Relaxed surfaces of AlAsGe2O8 (C2/c)

Miller indices refer to the conventional cell with roughly a = 8.5 Å, b = 10.6 Å, c = 4.7 Å, beta = 90.3°. A slab's termination, or an adsorbate's site, needn't be the most stable one. Unless it was free, the lattice is the bulk crystal's, which may come from another functional.

A (110) slab (4 Al, 4 As, 8 Ge and 32 O atoms), relaxed in r2SCAN+rVV10:
48
Lattice="4.7339 0 0 0.0153 6.7987 0 0 0 26.338" pbc="T T F"
O 0.228 0.718 7.019
O 2.152 4.156 6.989
O 2.737 1.658 7.71
Ge 3.471 3.359 7.834
O 4.398 5.15 7.75
As 3.68 0.04 7.875
O 0.369 2.934 8.442
O 2.093 6.34 8.467
Al 1.186 1.276 8.63
Ge 1.267 4.624 8.564
O 4.39 0.45 9.424
O 2.735 3.839 9.409
O 0.423 4.881 10.324
O 1.985 1.468 10.372
Ge 3.515 0.708 11.048
Al 3.581 4.067 11.002
O 4.356 2.392 11.134
O 2.732 5.819 11.126
O 0.394 0.175 11.928
O 1.989 3.659 11.935
As 1.192 5.325 11.945
Ge 1.17 1.995 12.008
O 4.407 4.6 12.639
O 2.747 1.193 12.741
O 2.002 5.605 13.597
O 0.342 2.198 13.699
Ge 3.579 4.803 14.33
As 3.557 1.473 14.393
O 2.76 3.14 14.403
O 4.355 6.623 14.41
O 2.017 0.979 15.212
O 0.393 4.406 15.204
Al 1.169 2.731 15.335
Ge 1.234 6.091 15.29
O 4.326 1.917 16.014
O 2.764 5.331 15.966
O 2.014 2.959 16.929
O 0.36 6.349 16.914
Al 3.563 5.522 17.708
Ge 3.482 2.175 17.774
O 2.657 0.458 17.871
O 4.381 3.864 17.896
Ge 1.278 3.44 18.504
As 1.069 6.759 18.463
O 0.351 1.649 18.587
O 2.012 5.141 18.628
O 2.597 2.643 19.349
O 4.522 6.081 19.319

A (22-1) slab (8 Al, 8 As, 16 Ge and 64 O atoms), relaxed in r2SCAN+rVV10:
96
Lattice="6.7987 0 0 -1.4372 11.5545 0 0 0 24.4078" pbc="T T F"
O 2.232 1.423 7.001
O 4.916 7.013 6.966
O -0.497 10.72 7.203
O 3.531 4.903 7.29
O 3.827 9.634 7.301
O 1.193 3.881 7.403
O 6.524 1.646 7.822
O 2.296 7.283 7.837
Ge 4.706 11.041 7.802
O 4.419 0.443 7.903
As 5.015 5.59 7.912
Al 1.034 11.351 7.867
Ge 1.932 5.42 7.951
O 0.188 6.211 8.055
Al 4.013 8.121 8.141
As 1.429 2.326 8.191
Ge 4.808 2.136 8.44
O 5.564 3.987 8.486
Ge 0.683 7.956 8.517
O 1.427 9.63 8.701
O 3.176 2.833 8.926
O -1.001 8.588 8.961
O 1.813 0.697 9.314
O 4.495 6.436 9.344
O 4.858 10.951 9.685
O 2.202 5.241 9.759
O 0.958 3.034 9.918
O 3.622 8.774 9.992
O 5.336 1.961 10.162
O 1.203 7.666 10.268
As 5.293 9.368 10.543
Al 2.727 3.548 10.574
Ge 6.134 3.58 10.576
Ge 1.989 9.424 10.562
O -0.193 5.429 10.695
O 2.371 11.198 10.691
O 4.426 4.302 10.891
O 0.162 10.068 10.934
Al 5.492 0.33 11.072
Ge 2.094 0.378 11.055
Ge 4.772 6.102 11.127
As 1.448 6.078 11.169
O 5.576 7.806 11.45
O 2.892 1.975 11.518
O 0.429 0.955 11.694
O 3.106 6.691 11.69
O 1.863 4.496 12.005
O 4.569 10.247 11.982
O 6.319 3.306 12.402
O 2.177 9.111 12.426
O 5.077 1.112 12.718
O 0.955 6.848 12.714
O 5.29 5.827 12.89
O 1.17 11.551 12.958
As -0.064 1.725 13.238
Ge 3.41 1.701 13.281
Al 2.69 7.473 13.335
Ge -0.71 7.424 13.353
O 3.757 3.5 13.516
O -0.216 9.289 13.474
O 1.577 2.373 13.713
O 4.374 8.159 13.717
Ge 2.049 4.222 13.832
Al 5.455 4.255 13.834
Ge 4.757 9.933 13.846
As 1.452 9.989 13.865
O 0.181 0.136 14.14
O 2.847 5.841 14.245
O 3.124 10.583 14.415
O 0.426 4.769 14.49
O 5.981 2.562 14.649
O 1.887 8.406 14.723
O 3.687 1.367 15.064
O -0.429 7.106 15.093
O 0.948 10.769 15.447
O 5.007 4.969 15.481
O 5.318 9.727 15.707
O 2.619 3.816 15.922
Ge -0.737 11.401 15.891
Ge 3.375 5.667 15.968
As -0.045 5.476 16.216
Al 2.732 11.236 16.267
O 1.195 1.592 16.353
As 3.167 2.212 16.496
Ge 6.25 2.383 16.457
O 3.763 7.359 16.504
Al 5.711 8.006 16.54
O 5.887 0.52 16.57
O 1.659 6.156 16.586
Ge 2.04 8.316 16.605
O 0.19 3.921 17.005
O 4.651 2.899 17.118
O 2.919 9.723 17.107
O 0.444 8.637 17.205
O 3.266 0.789 17.442
O 5.95 6.379 17.406

A (021) slab (6 Al, 6 As, 12 Ge and 48 O atoms), relaxed in r2SCAN+rVV10:
72
Lattice="8.2757 0 0 3.8711 7.3343 0 0 0 24.3117" pbc="T T F"
O 8.171 4.374 5.976
O 2.854 0.651 6.702
As 7.345 4.684 7.309
O 5.689 5.046 7.33
Al 1.313 1.142 7.365
O 7.885 1.221 7.351
O 5.334 1.611 7.709
O 3.27 5.487 7.83
Ge 4.048 0.488 7.947
O 1.757 2.63 8.19
O 7.99 6.041 8.31
Ge 2.529 4.093 8.556
Ge 6.838 1.539 8.712
O 7.509 3.609 8.681
O 5.351 7.295 8.821
Ge 4.793 5.435 8.881
O 4.096 3.694 9.311
O 10.169 7.247 9.357
O 3.52 1.114 9.624
O 9.749 4.803 9.822
Al 7.87 4.801 10.104
As 1.801 1.067 10.216
O 8.362 1.397 10.243
O 6.068 5.135 10.226
O 6.068 2.25 10.363
O 3.807 5.968 10.571
Al 4.276 2.522 10.671
As 10.281 6.292 10.776
O 2.328 2.586 11.039
O 8.435 6.326 11.097
O 8.154 3.61 11.49
O 5.963 7.302 11.522
Ge 7.266 1.976 11.711
Ge 5.142 5.52 11.824
O 4.499 3.805 12.025
O 6.698 0.22 12.055
O 4.277 1.42 12.256
O 10.347 5.171 12.286
Ge 9.704 3.455 12.488
Ge 7.58 7 12.601
O 8.883 1.673 12.789
O 6.692 5.365 12.822
O 6.411 2.649 13.215
O 4.242 6.389 13.273
As 4.565 2.683 13.536
Al 10.57 6.454 13.641
O 2.763 3.007 13.74
O 8.778 6.725 13.948
O 2.613 0.243 14.068
As 0.899 0.573 14.096
O 8.778 3.84 14.086
Al 6.976 4.174 14.207
O 5.097 4.172 14.49
O 7.455 0.527 14.688
O 4.677 1.728 14.954
O 10.75 5.281 15
Ge 10.053 3.54 15.431
O 1.219 1.68 15.49
Ge 4.137 0.101 15.6
O 7.336 5.366 15.631
Ge 4.041 4.882 15.756
O 6.856 2.934 16.002
O 4.814 6.345 16.122
Ge 6.927 1.153 16.365
O 3.3 3.488 16.481
O 5.64 0.029 16.603
Al 1.386 0.498 16.946
O 3.09 0.42 16.961
O 9.157 3.929 16.981
As 7.501 4.291 17.003
O 8.121 0.99 17.61
O 6.675 4.601 18.336

A (221) slab (8 Al, 8 As, 16 Ge and 64 O atoms), relaxed in r2SCAN+rVV10:
96
Lattice="6.7987 0 0 1.3945 11.5849 0 0 0 24.5111" pbc="T T F"
O 2.588 1.361 7.017
O 6.669 7.036 7.04
O 7.778 9.701 7.346
O 5.264 10.641 7.276
O 3.579 3.93 7.434
O 1.288 4.908 7.372
O 5.156 1.54 7.887
O 2.489 7.266 7.859
Al 6.859 11.108 7.912
As 2.842 5.407 7.969
Ge 6.469 5.537 8.008
O 4.551 6.164 8.043
Ge 3.835 11.378 7.953
O 0.437 0.461 8.084
Ge 7.536 8.178 8.101
Ge 3.407 2.301 8.281
Al 4.152 7.956 8.504
As 6.74 2.092 8.583
O 6.027 3.817 8.616
O 3.337 9.658 8.746
O 1.549 2.785 9.006
O 5.817 8.542 8.97
O 3.002 0.674 9.399
O 7.074 6.368 9.487
O 2.604 5.235 9.717
O 6.721 10.921 9.766
O 3.805 3.022 9.984
O 1.248 8.748 10.03
O 3.595 7.711 10.246
O 6.264 1.892 10.258
As 2.851 9.384 10.548
Ge 6.23 9.282 10.585
Ge 2.115 3.535 10.663
Al 5.432 3.55 10.669
O 5.069 5.379 10.749
O 2.378 11.133 10.743
O 7.212 4.284 10.989
O 4.535 10.029 10.979
Al 2.749 0.29 11.135
Ge 6.083 0.212 11.169
Ge 3.407 6.098 11.186
As 6.757 6.06 11.188
O 6.012 7.686 11.536
O 1.892 1.936 11.56
O 4.402 0.854 11.732
O 1.598 6.66 11.73
O 2.92 4.475 12.025
O 7.004 10.195 12.131
O 2.594 9.098 12.38
O 5.284 3.233 12.487
O 6.606 1.048 12.781
O 3.802 6.854 12.779
O 2.192 0.022 12.975
O 6.312 5.772 12.951
As 1.447 1.649 13.323
Ge 4.797 1.61 13.325
Ge 2.121 7.496 13.343
Al 5.455 7.418 13.376
O 0.992 3.424 13.522
O 5.064 9.265 13.532
O 3.135 2.33 13.762
Al 2.772 4.159 13.842
Ge 6.088 4.173 13.848
O 7.22 8.161 13.768
Ge 3.368 10.012 13.926
As 6.747 9.909 13.963
O 1.94 5.817 14.253
O 6.003 11.582 14.265
O 4.399 4.686 14.527
O 1.552 10.546 14.481
O 2.877 8.373 14.745
O 5.599 2.474 14.794
O 1.13 1.34 15.024
O 5.201 7.034 15.112
O 6.655 4.923 15.505
O 3.782 10.752 15.541
O 6.261 9.636 15.765
O 2.177 3.891 15.895
As 1.464 5.616 15.928
Al 5.446 11.337 16.007
Ge 4.797 5.407 16.231
O 0.968 7.248 16.427
Ge 2.062 11.115 16.41
O 3.653 1.545 16.468
Ge 1.734 2.171 16.503
As 5.362 2.302 16.543
O 3.048 6.169 16.624
Ge 5.763 7.915 16.558
Al 2.739 8.185 16.599
O 5.715 0.443 16.652
O 6.916 2.801 17.139
O 4.625 3.779 17.077
O 4.334 8.653 17.235
O 1.821 9.593 17.165
O 1.534 0.673 17.471
O 5.615 6.347 17.494

A (110) slab (6 Al, 6 As, 12 Ge and 48 O atoms), relaxed in r2SCAN+rVV10 with the first 28 atoms held:
72
Lattice="4.7339 0 0 0.0153 6.7987 0 0 0 32.9876" pbc="T T F"
O 4.402 4.595 12.637
O 2.756 1.188 12.728
O 1.993 5.61 13.61
O 0.348 2.204 13.701
As 3.55 1.458 14.35
Ge 3.583 4.798 14.311
O 2.76 3.132 14.427
O 4.36 6.615 14.423
O 2.019 0.98 15.213
O 0.393 4.406 15.212
Al 1.183 2.737 15.385
Ge 1.216 6.099 15.364
O 2.76 5.299 15.934
O 4.341 1.882 15.97
O 0.393 6.332 17.017
O 1.974 2.916 17.053
Ge 3.518 2.116 17.624
Al 3.55 5.477 17.603
O 2.699 0.436 17.774
O 4.341 3.808 17.776
O 0.374 1.599 18.565
O 1.974 5.083 18.561
As 1.183 6.756 18.638
Ge 1.151 3.417 18.677
O 4.386 6.011 19.286
O 2.741 2.604 19.378
O 1.962 0.227 20.259
O 0.332 3.619 20.351
O 0.231 0.719 7.014
O 2.152 4.159 6.992
O 2.74 1.66 7.708
Ge 3.472 3.361 7.834
O 4.401 5.151 7.753
As 3.683 0.039 7.869
O 0.37 2.936 8.444
O 2.096 6.343 8.468
Al 1.189 1.279 8.627
Ge 1.269 4.626 8.572
O 4.394 0.45 9.418
O 2.738 3.839 9.41
O 0.43 4.883 10.332
O 1.984 1.468 10.371
Ge 3.518 0.705 11.033
Al 3.583 4.07 11
O 4.355 2.393 11.128
O 2.735 5.82 11.126
O 0.392 0.178 11.931
O 1.994 3.657 11.942
Ge 1.165 2 12.009
As 1.2 5.329 11.965
As 3.534 2.885 21.023
O 2.74 4.557 21.046
Ge 3.569 6.215 20.978
O 4.326 1.238 21.057
O 1.999 2.395 21.862
O 0.378 5.822 21.86
Ge 1.2 0.711 21.954
Al 1.151 4.144 21.988
O 2.75 6.746 22.616
O 4.304 3.332 22.656
O 0.324 0.966 23.57
O 1.996 4.376 23.577
Al 3.529 0.137 24.361
Ge 3.465 3.589 24.416
O 2.638 1.872 24.52
O 4.364 5.279 24.544
As 1.035 1.377 25.119
O 0.333 3.064 25.235
Ge 1.262 4.854 25.154
O 1.994 6.555 25.28
O 4.488 0.697 25.974
O 2.582 4.055 25.995
